Tetragonal YGaOSe2 from first principles

YGaOSe2 was derived from LaInOSe2 (Aem2; itself a constructed crystal) by replacing La by Y, then replacing In by Ga.

We optimised the atoms and lattice with plane-wave HSE06 in our DFT code, keeping the symmetry. For comparison we relaxed it with r2SCAN (our DFT code) and the hybrid HISS+SOC (our DFT code).

Computing times, on virtual CPUs of a shared AMD EPYC server
Method | k-points | One run
HSE06 (our DFT code) | 3×8×8 | 56 s on 6 CPUs
r2SCAN (our DFT code) | 3×8×8 | 56 s on 1 CPU
TPSS (VASP) | 3×8×8 | not given
TASK (VASP) | 3×8×8 | not given
HISS+SOC (our DFT code) | 2×4×4 | 2.9 min on 8 CPUs
One run is the wall time to compute the 10-atom cell from scratch, at fixed geometry with those k-points, plus any analysis of its bands, orbitals and charges, which differs between methods. Semilocal runs correct the energies, forces and stresses of HISS+SOC (our DFT code) for a coarse k-mesh, and a single run's time leaves them out.

A machine-learned potential finds that this structure, once disturbed, distorts and gains at least 28 meV per atom. HISS is a doubly range-separated hybrid on PBE, with exact exchange only at middle range.

The crystal is tetragonal (P4/nmm). Its primitive cell in JSON:
{"lattice_angstrom": [[12.7507, 0.0, 0.0], [0.0, 2.7595, 2.7595], [0.0, -2.7595, 2.7595]], "species": ["O", "O", "Se", "Se", "Se", "Se", "Ga", "Ga", "Y", "Y"], "fractional": [[0.0, 0.7653, 0.7653], [0.0, 0.2653, 0.2653], [0.2106, 0.2653, 0.7653], [0.7894, 0.7653, 0.2653], [0.4152, 0.7653, 0.2653], [0.5848, 0.2653, 0.7653], [0.3941, 0.2653, 0.7653], [0.6059, 0.7653, 0.2653], [0.0867, 0.7653, 0.2653], [0.9133, 0.2653, 0.7653]]}

Property | HSE06 | r2SCAN | HISS+SOC
Band gap (eV) | 1.77 | 1.17 | 2.04
Formation energy (eV/atom) | −1.897 | −1.962 | n/a
Volume per atom (Å³) | 19.42 | 19.46 | 19.29
Harmonic-mean electron mass (m_e) | n/a | 0.993 | 1.062

In HSE06 the gap is nearly direct. Local-orbital LDA in the program CP2K disagrees on the harmonic-mean electron mass, giving 0.609 m_e. PBEsol in our DFT code disagrees on the harmonic-mean electron mass, giving 0.713 m_e.

At 0 K, HSE06 finds it unstable, with imaginary vibration at the zone centre (down to 128i cm⁻¹).